Relaxed structures: P42/nmc Zn3P2(101) on C2/c PrNbO4(22-1)

1 cell of Zn3P2(101) on 2 of PrNbO4(22-1), with [010] along [102]; the film is strained by −0.9% and −3.9% in the plane and +1.5% along its normal. The learned potential PET-MAD placed the film on the substrate, for up to three pairs of terminations. DFT then relaxed up to 6 Å on each side of the interface, with the rest of the substrate held and the rest of the film rigid, and the same atoms of each slab alone.

The interface (24 Nb, 96 O, 64 P, 24 Pr and 96 Zn atoms), relaxed in r2SCAN+rVV10:
304
Lattice="-0.2371 7.7992 0 -13.5174 0 0 0 0 57.6" pbc="T T F"
O -12.493 5.948 6.625
O -5.734 5.948 6.625
O -7.281 0.708 7.539
O -0.522 0.708 7.539
O -9.793 6.45 7.695
O -3.034 6.45 7.695
O -9.834 1.978 7.842
O -3.075 1.978 7.842
Nb -8.914 0.342 8.242
Nb -2.156 0.342 8.242
Pr -12.196 2.09 8.314
Pr -5.437 2.09 8.314
Nb -12.114 6.051 8.315
Nb -5.355 6.051 8.315
Pr -8.921 4.276 8.36
Pr -2.163 4.276 8.36
O -11.259 4.345 8.714
O -4.5 4.345 8.714
O -11.455 0.057 9.013
O -4.696 0.057 9.013
O -7.086 5.659 9.037
O -0.327 5.659 9.037
O -7.424 2.661 9.619
O -0.666 2.661 9.619
O -8.7 0.06 10.073
O -1.941 0.06 10.073
O -9.33 4.614 10.633
O -2.571 4.614 10.633
O -11.631 2.532 10.661
O -4.873 2.532 10.661
O -11.844 5.933 11.021
O -5.085 5.933 11.021
Nb -11.048 4.254 11.292
Nb -4.289 4.254 11.292
Pr -7.55 6.246 11.347
Pr -0.791 6.246 11.347
Pr -10.694 0.371 11.434
Pr -3.935 0.371 11.434
Nb -7.243 2.349 11.453
Nb -0.485 2.349 11.453
O -13.172 0.68 11.859
O -6.413 0.68 11.859
O -8.961 2.078 12.075
O -2.202 2.078 12.075
O -13.4 4.041 12.067
O -6.641 4.041 12.067
O -9.526 6.656 12.776
O -2.767 6.656 12.776
O -10.831 4.024 13.12
O -4.072 4.024 13.12
O -11.158 0.855 13.781
O -4.4 0.855 13.781
O -13.688 6.603 13.783
O -6.929 6.603 13.783
O -6.966 2.219 14.049
O -0.207 2.219 14.049
Nb -12.885 0.533 14.367
Nb -6.126 0.533 14.367
Pr -9.423 2.487 14.458
Pr -2.664 2.487 14.458
Pr -12.785 4.439 14.506
Pr -6.027 4.439 14.506
Nb -9.323 6.393 14.597
Nb -2.564 6.393 14.597
O -8.483 4.707 14.915
O -1.725 4.707 14.915
O -8.52 0.323 15.18
O -1.762 0.323 15.18
O -11.05 6.071 15.182
O -4.291 6.071 15.182
O -11.378 2.902 15.844
O -4.619 2.902 15.844
O -12.682 0.27 16.188
O -5.924 0.27 16.188
O -13.247 4.9 16.85
O -6.488 4.9 16.85
O -8.781 2.849 16.852
O -2.022 2.849 16.852
O -9.055 6.264 17.117
O -2.296 6.264 17.117
Nb -8.215 4.578 17.435
Nb -1.456 4.578 17.435
Pr -11.512 6.532 17.526
Pr -4.753 6.532 17.526
Pr -7.879 0.685 17.574
Pr -1.12 0.685 17.574
Nb -11.175 2.639 17.665
Nb -4.416 2.639 17.665
O -10.335 0.953 17.983
O -3.576 0.953 17.983
O -10.609 4.368 18.249
O -3.851 4.368 18.249
O -12.902 2.317 18.251
O -6.143 2.317 18.251
O -13.466 6.947 18.912
O -6.708 6.947 18.912
O -8.013 4.315 19.256
O -1.254 4.315 19.256
O -1.588 1.144 19.924
O -8.319 1.179 19.923
O -10.849 6.908 19.91
O -4.127 6.897 19.927
O -10.912 2.482 20.192
O -4.144 2.514 20.19
Nb -10.04 0.81 20.514
Nb -3.309 0.82 20.513
Pr -13.325 2.77 20.607
Pr -6.592 2.823 20.621
Pr -9.993 4.705 20.623
Pr -3.173 4.724 20.578
Nb -13.302 6.66 20.742
Nb -6.582 6.747 20.765
O -12.446 4.987 20.854
O -5.684 5.058 21.212
O -5.744 0.675 21.305
O -8.333 6.425 21.259
O -1.52 6.372 21.337
O -12.49 0.582 21.398
O -1.738 3.142 21.97
O -8.477 3.22 22.013
O -3.155 0.541 22.337
O -9.88 0.588 22.334
O -3.592 5.004 22.836
O -10.462 5.053 22.913
O -6.428 6.636 23.042
O -13.137 6.387 23.235
O -5.867 3.303 23.272
O -12.765 3.356 23.335
Nb -5.324 5.13 23.431
Pr -2.08 6.738 23.71
Pr -8.835 6.785 23.654
Pr -11.833 0.994 23.799
Pr -5.107 0.975 23.762
Nb -1.59 2.914 23.791
Nb -8.422 2.939 23.858
Nb -12.019 5.055 23.891
O -7.546 1.209 24.19
O -0.756 1.191 24.235
O -10.139 2.621 24.266
O -3.291 2.489 24.393
O -7.868 4.703 24.404
O -1.295 4.606 24.54
O -4.39 6.619 24.545
O -10.987 6.835 24.617
Zn -7.401 0.938 26.312
Zn -0.768 1.031 26.384
Zn -3.863 2.858 26.367
Zn -7.46 4.928 26.365
Zn -1.001 4.862 26.535
Zn -4.311 6.766 26.546
Zn -10.868 6.872 26.549
P -12.055 4.76 26.605
P -11.93 1.009 26.929
P -5.157 0.994 26.92
P -5.22 4.679 26.882
P -8.572 2.866 26.995
P -1.998 6.86 26.994
P -8.641 6.793 27.05
P -1.758 2.871 27.286
Zn -9.989 4.554 27.868
Zn -13.102 6.833 27.928
Zn -12.846 2.946 27.99
Zn -9.984 1.45 28.15
Zn -6.513 2.914 28.083
Zn -5.004 0.735 29.265
Zn -5.098 5.015 29.267
Zn -2.225 6.786 29.326
Zn -8.441 6.825 29.36
Zn -2.041 2.866 29.537
P -9.729 4.813 30.243
P -12.994 2.899 30.333
P -13.227 6.744 30.278
P -6.35 6.744 30.285
P -9.599 0.858 30.374
P -2.916 0.879 30.38
P -6.259 2.861 30.364
P -3.009 4.834 30.386
Zn -11.001 6.688 30.861
Zn -0.452 0.917 30.955
Zn -10.767 2.832 30.964
Zn -0.587 4.783 31.056
Zn -7.568 4.57 31.223
Zn -7.43 1.112 31.27
Zn -4.207 2.82 31.346
Zn -6.299 6.774 32.606
Zn -2.836 0.687 32.693
Zn -2.933 5.027 32.741
Zn -9.78 0.848 32.929
Zn -9.93 4.812 32.904
Zn -13.005 2.885 33.058
Zn -13.222 6.806 33.172
P -7.373 0.895 33.642
P -0.684 0.952 33.596
P -10.765 2.807 33.602
P -0.754 4.784 33.629
P -7.538 4.857 33.611
P -4.247 6.737 33.642
P -4.095 2.844 33.671
P -10.97 6.711 33.668
Zn -5.256 1.085 34.638
Zn -8.299 2.86 34.583
Zn -2.007 2.853 34.632
Zn -5.412 4.557 34.589
Zn -8.489 6.759 34.657
Zn -11.019 2.835 35.935
Zn -3.997 6.745 35.95
Zn -0.502 0.715 35.953
Zn -0.582 5.041 36.006
Zn -11.206 6.735 36.011
P -11.9 0.9 36.949
P -8.538 2.887 36.923
P -1.755 2.859 36.94
P -1.91 6.754 36.91
P -5.074 0.844 36.995
P -11.971 4.736 36.981
P -5.242 4.813 36.965
P -8.745 6.792 36.989
Zn -6.287 2.79 37.424
Zn -6.508 6.71 37.536
Zn -9.493 0.951 37.666
Zn -9.58 4.786 37.691
Zn -2.923 1.112 37.898
Zn -3.061 4.57 37.851
Zn -13.218 2.82 37.974
Zn -1.792 6.774 39.234
Zn -11.846 0.687 39.321
Zn -11.943 5.027 39.369
Zn -5.423 4.812 39.532
Zn -5.273 0.848 39.557
Zn -8.498 2.885 39.686
Zn -8.715 6.806 39.8
P -9.695 0.952 40.224
P -6.258 2.807 40.23
P -3.031 4.857 40.238
P -2.866 0.895 40.269
P -13.105 2.844 40.299
P -9.765 4.784 40.257
P -13.258 6.737 40.27
P -6.464 6.711 40.296
Zn -3.792 2.86 41.211
Zn -0.905 4.557 41.217
Zn -0.749 1.085 41.266
Zn -11.018 2.853 41.26
Zn -3.982 6.759 41.285
Zn -9.513 0.715 42.581
Zn -6.512 2.835 42.563
Zn -9.592 5.041 42.634
Zn -13.008 6.745 42.578
Zn -6.699 6.735 42.639
P -10.921 6.754 43.538
P -0.568 0.844 43.623
P -7.393 0.9 43.577
P -10.765 2.859 43.567
P -4.032 2.887 43.551
P -7.464 4.736 43.609
P -0.735 4.813 43.593
P -4.238 6.792 43.617
Zn -1.78 2.79 44.052
Zn -2.001 6.71 44.164
Zn -4.986 0.951 44.294
Zn -5.073 4.786 44.319
Zn -11.934 1.112 44.525
Zn -12.071 4.57 44.479
Zn -8.711 2.82 44.602
Zn -7.339 0.687 45.949
Zn -10.803 6.774 45.862
Zn -7.437 5.027 45.997
Zn -0.767 0.848 46.185
Zn -0.916 4.812 46.159
Zn -4.015 2.877 46.263
Zn -4.219 6.782 46.318
P -1.766 2.806 46.76
P -12.024 4.807 46.842
P -8.746 6.726 46.828
P -11.881 0.873 46.879
P -5.194 0.938 46.852
P -5.282 4.763 46.886
P -1.981 6.709 46.909
P -8.543 2.816 46.953
Zn -9.89 4.534 47.849
Zn -9.764 1.073 47.931
Zn -12.827 2.828 47.869
Zn -12.98 6.712 47.902
Zn -6.464 2.819 48.019
Zn -2.189 2.791 49.017
Zn -4.792 0.344 49.073
Zn -8.397 6.668 49.07
Zn -4.957 5.185 49.177
Zn -2.333 6.671 49.224
P -13.01 2.809 50.218
P -9.765 4.806 50.231
P -13.266 6.711 50.231
P -9.62 0.792 50.289
P -2.879 0.883 50.305
P -2.971 4.662 50.338
Zn -10.745 2.761 50.382
P -6.264 2.836 50.386
P -6.404 6.712 50.362
Zn -0.564 0.874 50.475
Zn -0.659 4.693 50.488
Zn -11.036 6.671 50.502
Zn -7.381 0.901 50.625
Zn -7.54 4.671 50.656
Zn -4.086 2.736 50.925

The strained slab of P42/nmc Zn3P2(101) alone (64 P and 96 Zn atoms), relaxed in r2SCAN+rVV10:
160
Lattice="-0.2371 7.7992 0 -13.5174 0 0 0 0 38.4" pbc="T T F"
Zn -10.905 6.864 6.891
Zn -7.47 4.928 7.148
Zn -7.383 0.913 7.187
Zn -0.678 0.943 7.331
Zn -3.977 2.938 7.293
Zn -0.819 4.921 7.326
P -8.616 2.897 7.407
P -8.724 6.775 7.428
Zn -4.244 6.849 7.385
P -11.878 0.926 7.513
P -5.145 1.011 7.483
P -5.239 4.815 7.536
P -12.016 4.929 7.475
P -1.987 6.808 7.546
P -1.742 2.903 7.573
Zn -12.712 2.934 8.567
Zn -10.024 4.436 8.619
Zn -9.982 1.505 8.737
Zn -6.607 2.939 8.697
Zn -12.779 6.807 8.802
Zn -5.006 0.729 9.839
Zn -8.547 6.801 9.8
Zn -2.075 2.907 9.892
Zn -5.122 5.091 9.916
Zn -2.181 6.792 9.896
P -6.466 6.797 10.845
P -9.577 0.883 10.947
P -2.902 0.935 10.914
P -13.028 2.89 10.885
P -6.256 2.891 10.949
P -9.722 4.838 10.918
P -3 4.829 10.949
P -13.259 6.787 11.052
Zn -10.801 2.831 11.524
Zn -10.996 6.733 11.52
Zn -0.516 0.97 11.604
Zn -0.61 4.761 11.639
Zn -7.556 4.593 11.809
Zn -7.418 1.135 11.855
Zn -4.196 2.843 11.932
Zn -6.287 6.796 13.192
Zn -2.824 0.709 13.279
Zn -2.921 5.05 13.327
Zn -9.768 0.87 13.515
Zn -9.918 4.834 13.489
Zn -12.993 2.907 13.644
Zn -13.21 6.828 13.758
P -7.361 0.917 14.227
P -0.672 0.975 14.182
P -10.754 2.829 14.188
P -0.742 4.806 14.215
P -7.527 4.879 14.196
P -4.236 6.76 14.228
P -4.083 2.866 14.257
P -10.959 6.734 14.254
Zn -5.244 1.107 15.224
Zn -8.287 2.883 15.169
Zn -1.995 2.875 15.218
Zn -5.4 4.579 15.175
Zn -8.477 6.781 15.242
Zn -0.49 0.737 16.539
Zn -11.007 2.857 16.521
Zn -3.985 6.767 16.535
Zn -0.57 5.063 16.592
Zn -11.194 6.757 16.597
P -11.888 0.922 17.535
P -8.527 2.909 17.509
P -1.743 2.881 17.525
P -1.898 6.777 17.495
P -5.063 0.866 17.581
P -11.959 4.758 17.567
P -5.23 4.835 17.551
P -8.733 6.814 17.575
Zn -6.275 2.812 18.009
Zn -6.496 6.732 18.122
Zn -9.481 0.973 18.252
Zn -9.568 4.808 18.277
Zn -3.049 4.593 18.437
Zn -2.912 1.135 18.483
Zn -13.206 2.843 18.56
Zn -1.781 6.796 19.82
Zn -11.834 0.709 19.907
Zn -11.932 5.05 19.955
Zn -5.262 0.87 20.143
Zn -5.411 4.834 20.117
Zn -8.486 2.907 20.272
Zn -8.704 6.828 20.386
P -9.683 0.975 20.81
P -6.247 2.829 20.816
P -9.753 4.806 20.843
P -3.02 4.879 20.824
P -2.855 0.917 20.855
P -13.093 2.866 20.885
P -6.452 6.734 20.882
P -13.246 6.76 20.856
Zn -11.006 2.875 21.846
Zn -3.78 2.883 21.797
Zn -0.893 4.579 21.803
Zn -0.737 1.107 21.852
Zn -3.97 6.781 21.87
Zn -6.501 2.857 23.149
Zn -9.501 0.737 23.167
Zn -9.581 5.063 23.22
Zn -12.996 6.767 23.163
Zn -6.687 6.757 23.225
P -4.02 2.909 24.137
P -10.909 6.777 24.123
P -7.381 0.922 24.163
P -0.556 0.866 24.209
P -10.754 2.881 24.153
P -7.452 4.758 24.195
P -0.723 4.835 24.179
P -4.226 6.814 24.203
Zn -1.769 2.812 24.637
Zn -1.989 6.732 24.75
Zn -4.974 0.973 24.88
Zn -5.061 4.808 24.905
Zn -11.922 1.135 25.111
Zn -12.06 4.593 25.065
Zn -8.699 2.843 25.188
Zn -10.791 6.796 26.448
Zn -7.327 0.709 26.535
Zn -7.425 5.05 26.582
Zn -0.905 4.834 26.745
Zn -0.755 0.87 26.771
Zn -4.003 2.899 26.848
Zn -4.207 6.804 26.904
P -1.754 2.828 27.346
P -5.182 0.961 27.438
P -12.012 4.829 27.428
P -8.734 6.748 27.413
P -11.87 0.895 27.465
P -8.531 2.838 27.539
P -5.27 4.785 27.472
P -1.969 6.732 27.495
Zn -9.879 4.557 28.435
Zn -9.752 1.095 28.517
Zn -12.815 2.851 28.455
Zn -12.969 6.734 28.488
Zn -6.453 2.842 28.604
Zn -2.178 2.814 29.603
Zn -4.781 0.366 29.659
Zn -8.385 6.691 29.656
Zn -4.945 5.207 29.763
Zn -2.322 6.693 29.81
P -12.998 2.831 30.804
P -9.753 4.828 30.817
P -13.254 6.733 30.817
P -9.608 0.814 30.874
P -2.867 0.905 30.891
P -2.959 4.685 30.923
P -6.392 6.734 30.948
Zn -10.733 2.783 30.967
P -6.252 2.858 30.972
Zn -0.552 0.897 31.061
Zn -0.648 4.715 31.074
Zn -11.024 6.694 31.088
Zn -7.369 0.923 31.211
Zn -7.528 4.694 31.242
Zn -4.074 2.759 31.511

The interface (24 Nb, 96 O, 64 P, 24 Pr and 96 Zn atoms), relaxed in r2SCAN+rVV10:
304
Lattice="-0.2371 7.7992 0 -13.5174 0 0 0 0 57.6" pbc="T T F"
O -12.493 5.948 6.593
O -5.734 5.948 6.593
O -7.281 0.708 7.507
O -0.522 0.708 7.507
O -9.793 6.45 7.663
O -3.034 6.45 7.663
O -9.834 1.978 7.81
O -3.075 1.978 7.81
Nb -8.914 0.342 8.21
Nb -2.156 0.342 8.21
Pr -12.196 2.09 8.282
Pr -5.437 2.09 8.282
Pr -8.921 4.276 8.328
Pr -2.163 4.276 8.328
Nb -12.114 6.051 8.283
Nb -5.355 6.051 8.283
O -11.259 4.345 8.683
O -4.5 4.345 8.683
O -11.455 0.057 8.981
O -4.696 0.057 8.981
O -7.086 5.659 9.005
O -0.327 5.659 9.005
O -7.424 2.661 9.588
O -0.666 2.661 9.588
O -8.7 0.06 10.041
O -1.941 0.06 10.041
O -11.631 2.532 10.629
O -4.873 2.532 10.629
O -9.33 4.614 10.601
O -2.571 4.614 10.601
O -11.844 5.933 10.989
O -5.085 5.933 10.989
Nb -11.048 4.254 11.26
Nb -4.289 4.254 11.26
Pr -7.55 6.246 11.315
Pr -0.791 6.246 11.315
Pr -10.694 0.371 11.402
Pr -3.935 0.371 11.402
Nb -7.243 2.349 11.421
Nb -0.485 2.349 11.421
O -13.172 0.68 11.827
O -6.413 0.68 11.827
O -8.961 2.078 12.043
O -2.202 2.078 12.043
O -13.4 4.041 12.035
O -6.641 4.041 12.035
O -9.526 6.656 12.744
O -2.767 6.656 12.744
O -10.831 4.024 13.088
O -4.072 4.024 13.088
O -11.158 0.855 13.749
O -4.4 0.855 13.749
O -13.688 6.603 13.751
O -6.929 6.603 13.751
O -6.966 2.219 14.017
O -0.207 2.219 14.017
Nb -12.885 0.533 14.335
Nb -6.126 0.533 14.335
Pr -9.423 2.487 14.426
Pr -2.664 2.487 14.426
Pr -12.785 4.439 14.474
Pr -6.027 4.439 14.474
Nb -9.323 6.393 14.565
Nb -2.564 6.393 14.565
O -8.483 4.707 14.883
O -1.725 4.707 14.883
O -8.52 0.323 15.149
O -1.762 0.323 15.149
O -11.05 6.071 15.151
O -4.291 6.071 15.151
O -11.378 2.902 15.812
O -4.619 2.902 15.812
O -12.682 0.27 16.156
O -5.924 0.27 16.156
O -8.781 2.849 16.82
O -2.022 2.849 16.82
O -13.247 4.9 16.818
O -6.488 4.9 16.818
O -9.055 6.264 17.085
O -2.296 6.264 17.085
Nb -8.215 4.578 17.403
Nb -1.456 4.578 17.403
Pr -7.879 0.685 17.543
Pr -1.12 0.685 17.543
Pr -11.512 6.532 17.494
Pr -4.753 6.532 17.494
Nb -11.175 2.639 17.634
Nb -4.416 2.639 17.634
O -10.335 0.953 17.951
O -3.576 0.953 17.951
O -12.902 2.317 18.219
O -6.143 2.317 18.219
O -10.609 4.368 18.217
O -3.851 4.368 18.217
O -13.466 6.947 18.88
O -6.708 6.947 18.88
O -8.013 4.315 19.224
O -1.254 4.315 19.224
O -8.335 1.144 19.901
O -1.589 1.153 19.904
O -10.924 6.913 19.909
O -4.115 6.881 19.877
O -4.143 2.505 20.133
O -10.911 2.491 20.168
Nb -10.056 0.812 20.508
Nb -3.323 0.802 20.477
Pr -9.949 4.72 20.55
Pr -13.359 2.806 20.595
Pr -6.588 2.796 20.583
Pr -3.197 4.697 20.556
Nb -13.347 6.752 20.737
Nb -6.63 6.771 20.733
O -5.723 0.674 21.24
O -12.444 5.054 21.191
O -5.735 5.066 21.17
O -1.574 6.405 21.232
O -8.379 6.461 21.211
O -12.54 0.673 21.305
O -8.538 3.162 21.907
O -1.729 3.161 21.988
O -9.956 0.534 22.335
O -3.196 0.517 22.299
O -3.671 4.989 22.795
O -10.334 5.054 22.81
O -13.228 6.622 23.023
O -6.489 6.669 22.958
O -5.893 3.232 23.07
O -12.631 3.306 23.257
Nb -5.454 5.099 23.312
Nb -12.085 5.134 23.377
Pr -2.139 6.719 23.639
Pr -11.878 0.973 23.75
Nb -8.339 2.957 23.741
Pr -8.824 6.761 23.745
Pr -5.151 0.972 23.764
Nb -1.68 2.895 23.835
O -7.536 1.257 24.014
O -0.785 1.176 24.169
O -3.362 2.497 24.291
O -7.67 4.662 24.255
O -10.07 2.595 24.36
O -1.149 4.666 24.396
O -4.516 6.549 24.481
O -11.22 6.564 24.568
Zn -0.622 0.907 26.285
Zn -10.627 2.857 26.293
Zn -0.698 4.892 26.356
Zn -4.144 6.607 26.371
Zn -11.136 6.71 26.552
P -8.708 6.832 26.842
Zn -6.257 2.74 26.856
P -1.919 6.774 26.936
P -11.9 0.976 26.958
P -1.761 2.838 27.03
P -11.997 4.628 27.019
P -5.082 0.811 27.078
P -8.477 2.919 27.203
P -5.253 4.731 27.18
Zn -6.556 6.66 27.674
Zn -9.076 0.873 28.016
Zn -9.216 4.934 28.002
Zn -3.011 1.21 28.116
Zn -3.151 4.359 28.119
Zn -13.272 2.84 28.188
Zn -1.813 6.741 29.314
Zn -11.847 0.666 29.378
Zn -11.968 4.974 29.445
Zn -5.429 0.886 29.513
Zn -5.584 4.744 29.563
Zn -8.458 2.886 29.744
P -13.257 6.707 30.349
Zn -8.703 6.778 30.288
P -2.874 0.829 30.431
P -9.715 0.923 30.353
P -6.268 2.78 30.447
P -9.816 4.758 30.381
P -2.999 4.812 30.411
P -6.423 6.711 30.431
P -13.089 2.791 30.479
Zn -0.752 1.023 31.409
Zn -11.021 2.791 31.403
Zn -3.795 2.799 31.354
Zn -0.908 4.495 31.36
Zn -3.985 6.697 31.427
Zn -9.516 0.653 32.724
Zn -6.515 2.773 32.706
Zn -13.011 6.683 32.72
Zn -9.595 4.979 32.777
Zn -6.702 6.673 32.782
P -7.396 0.838 33.72
P -10.769 2.797 33.71
P -4.035 2.825 33.694
P -0.738 4.751 33.736
P -10.924 6.693 33.68
P -0.571 0.782 33.766
P -7.467 4.674 33.752
P -4.241 6.73 33.76
Zn -1.783 2.728 34.194
Zn -2.004 6.648 34.307
Zn -4.989 0.889 34.437
Zn -5.076 4.724 34.462
Zn -12.074 4.509 34.622
Zn -11.937 1.051 34.668
Zn -8.714 2.759 34.745
Zn -10.806 6.712 36.005
Zn -7.342 0.625 36.092
Zn -7.44 4.965 36.139
Zn -0.77 0.786 36.328
Zn -0.919 4.75 36.302
Zn -3.994 2.823 36.457
Zn -4.212 6.744 36.57
P -11.88 0.833 37.04
P -5.191 0.891 36.995
P -1.755 2.745 37
P -5.261 4.722 37.028
P -12.045 4.795 37.009
P -8.754 6.676 37.041
P -8.601 2.782 37.069
P -1.96 6.649 37.067
Zn -9.762 1.023 38.037
Zn -12.806 2.799 37.982
Zn -6.514 2.791 38.031
Zn -9.919 4.495 37.987
Zn -12.995 6.697 38.055
Zn -2.009 2.773 39.334
Zn -8.504 6.683 39.348
Zn -5.009 0.653 39.352
Zn -5.089 4.979 39.405
Zn -2.195 6.673 39.41
P -2.889 0.838 40.348
P -13.045 2.825 40.322
P -6.262 2.797 40.338
P -6.417 6.693 40.308
P -9.581 0.782 40.394
P -2.96 4.674 40.38
P -9.748 4.751 40.364
P -13.252 6.73 40.388
Zn -10.794 2.728 40.822
Zn -11.015 6.648 40.935
Zn -0.482 0.889 41.065
Zn -0.569 4.724 41.09
Zn -7.568 4.509 41.249
Zn -7.43 1.051 41.296
Zn -4.207 2.759 41.373
Zn -6.299 6.712 42.633
Zn -2.835 0.625 42.72
Zn -2.933 4.965 42.767
Zn -9.93 4.75 42.93
Zn -9.78 0.786 42.956
Zn -13.005 2.823 43.085
Zn -13.222 6.744 43.198
P -0.684 0.891 43.623
P -10.765 2.745 43.628
P -7.538 4.795 43.637
P -7.373 0.833 43.668
P -4.095 2.782 43.697
P -0.754 4.722 43.655
P -10.97 6.649 43.695
P -4.247 6.676 43.669
Zn -8.299 2.799 44.609
Zn -5.412 4.495 44.615
Zn -5.256 1.023 44.665
Zn -2.007 2.791 44.659
Zn -8.489 6.697 44.683
Zn -0.502 0.653 45.98
Zn -11.019 2.773 45.962
Zn -0.582 4.979 46.033
Zn -11.206 6.673 46.038
Zn -3.997 6.683 45.976
P -8.59 2.773 46.94
P -1.918 6.677 46.893
P -11.912 0.842 46.955
P -5.06 0.765 47.02
P -1.7 2.765 47.024
P -12.002 4.667 46.987
P -5.193 4.734 46.993
P -8.745 6.67 46.953
Zn -6.308 2.716 47.098
Zn -6.551 6.621 47.627
Zn -9.367 0.787 47.819
Zn -9.483 4.717 47.842
Zn -3.039 4.466 47.917
Zn -2.922 1.026 47.983
Zn -13.148 2.733 48.126
Zn -11.697 0.306 49.216
Zn -1.629 6.614 49.15
Zn -5.867 0.877 49.312
Zn -5.966 4.591 49.295
Zn -11.847 5.106 49.292
Zn -8.404 2.762 49.601
P -9.655 0.808 50.249
P -9.758 4.669 50.267
P -2.997 4.76 50.337
P -6.497 6.619 50.257
P -2.864 0.735 50.376
Zn -3.985 2.716 50.512
P -13.006 2.756 50.534
P -13.217 6.64 50.525
P -6.298 2.73 50.569
Zn -4.272 6.62 50.744
Zn -8.74 6.668 50.675
Zn -0.645 0.852 50.775
Zn -0.786 4.575 50.794
Zn -10.785 2.706 50.932

The strained slab of P42/nmc Zn3P2(101) alone (64 P and 96 Zn atoms), relaxed in r2SCAN+rVV10:
160
Lattice="-0.2371 7.7992 0 -13.5174 0 0 0 0 38.4" pbc="T T F"
Zn -4.181 6.771 6.961
Zn -0.579 0.847 7.128
Zn -0.696 4.897 7.114
Zn -6.249 2.81 7.223
Zn -10.737 2.874 7.16
P -1.791 2.842 7.332
P -8.653 6.771 7.309
P -1.966 6.738 7.366
Zn -10.961 6.769 7.386
P -11.872 0.936 7.501
P -11.992 4.751 7.54
P -5.096 0.877 7.626
P -8.494 2.879 7.611
P -5.219 4.803 7.615
Zn -6.55 6.711 8.28
Zn -8.84 0.824 8.57
Zn -3.148 4.343 8.61
Zn -8.968 4.906 8.589
Zn -3.066 1.387 8.671
Zn -13.359 2.875 8.705
Zn -1.834 6.749 9.772
Zn -11.818 0.663 9.9
Zn -5.526 4.771 10.041
Zn -11.941 5.029 9.962
Zn -5.408 0.902 10.058
Zn -8.455 2.872 10.256
Zn -8.677 6.778 10.781
P -9.693 0.921 10.877
P -2.838 0.851 10.934
P -6.256 2.819 10.936
P -9.799 4.765 10.903
P -2.982 4.812 10.907
P -13.283 6.727 10.865
P -13.073 2.816 10.972
P -6.394 6.716 10.959
Zn -0.729 1.038 11.916
Zn -10.997 2.806 11.91
Zn -3.772 2.814 11.861
Zn -0.885 4.511 11.867
Zn -3.962 6.712 11.935
Zn -9.493 0.669 13.231
Zn -6.492 2.788 13.213
Zn -12.987 6.698 13.228
Zn -9.572 4.994 13.284
Zn -6.679 6.689 13.289
P -7.373 0.853 14.227
P -10.745 2.812 14.218
P -4.011 2.84 14.201
P -0.714 4.766 14.243
P -10.9 6.708 14.188
P -0.547 0.798 14.273
P -7.444 4.689 14.259
P -4.218 6.746 14.267
Zn -1.76 2.744 14.702
Zn -1.981 6.664 14.815
Zn -4.966 0.904 14.944
Zn -5.052 4.739 14.969
Zn -12.051 4.524 15.129
Zn -11.914 1.066 15.176
Zn -8.691 2.774 15.252
Zn -10.783 6.728 16.512
Zn -7.319 0.64 16.599
Zn -7.416 4.981 16.647
Zn -0.746 0.802 16.836
Zn -0.896 4.766 16.81
Zn -3.971 2.838 16.964
Zn -4.188 6.759 17.078
P -11.857 0.848 17.548
P -5.168 0.906 17.502
P -1.731 2.76 17.508
P -5.238 4.737 17.535
P -12.022 4.81 17.517
P -8.731 6.691 17.548
P -8.578 2.798 17.577
P -1.936 6.665 17.574
Zn -9.739 1.038 18.544
Zn -12.782 2.814 18.489
Zn -6.49 2.806 18.538
Zn -9.896 4.511 18.495
Zn -12.972 6.712 18.563
Zn -1.985 2.788 19.841
Zn -4.986 0.669 19.859
Zn -5.065 4.994 19.912
Zn -8.481 6.698 19.856
Zn -2.172 6.689 19.917
P -13.022 2.84 20.829
P -6.238 2.812 20.846
P -6.394 6.708 20.816
P -9.558 0.798 20.901
P -2.866 0.853 20.855
P -2.937 4.689 20.887
P -9.725 4.766 20.871
P -13.228 6.746 20.895
Zn -10.771 2.744 21.33
Zn -10.991 6.664 21.442
Zn -0.459 0.904 21.572
Zn -0.546 4.739 21.597
Zn -7.407 1.066 21.804
Zn -7.544 4.524 21.757
Zn -4.184 2.774 21.88
Zn -6.276 6.728 23.14
Zn -2.812 0.64 23.227
Zn -2.909 4.981 23.275
Zn -9.907 4.766 23.438
Zn -9.757 0.802 23.463
Zn -12.981 2.838 23.592
Zn -13.199 6.759 23.706
P -0.661 0.906 24.13
P -10.742 2.76 24.136
P -7.515 4.81 24.144
P -7.35 0.848 24.176
P -4.071 2.798 24.205
P -0.731 4.737 24.163
P -10.947 6.665 24.202
P -4.224 6.691 24.176
Zn -8.275 2.814 25.117
Zn -5.389 4.511 25.123
Zn -5.232 1.038 25.172
Zn -1.984 2.806 25.166
Zn -8.465 6.712 25.191
Zn -0.479 0.669 26.487
Zn -10.996 2.788 26.469
Zn -0.558 4.994 26.54
Zn -11.182 6.689 26.545
Zn -3.974 6.698 26.484
P -8.567 2.788 27.447
P -1.894 6.692 27.401
P -5.037 0.781 27.528
P -11.889 0.857 27.463
P -1.676 2.78 27.531
P -11.979 4.683 27.494
P -5.17 4.75 27.501
P -8.722 6.686 27.46
Zn -6.285 2.731 27.605
Zn -6.528 6.637 28.135
Zn -9.343 0.802 28.327
Zn -9.46 4.732 28.35
Zn -3.016 4.481 28.424
Zn -2.899 1.042 28.491
Zn -13.125 2.749 28.633
Zn -11.673 0.322 29.724
Zn -1.606 6.629 29.658
Zn -5.844 0.892 29.82
Zn -5.943 4.607 29.803
Zn -11.823 5.121 29.799
Zn -8.381 2.777 30.108
P -9.632 0.823 30.756
P -9.735 4.684 30.775
P -2.973 4.775 30.845
P -6.474 6.635 30.765
P -2.841 0.751 30.884
Zn -3.962 2.731 31.02
P -12.983 2.772 31.041
P -13.194 6.655 31.033
P -6.275 2.745 31.077
Zn -8.717 6.683 31.182
Zn -0.621 0.868 31.282
Zn -0.763 4.591 31.301
Zn -4.249 6.635 31.251
Zn -10.762 2.721 31.44
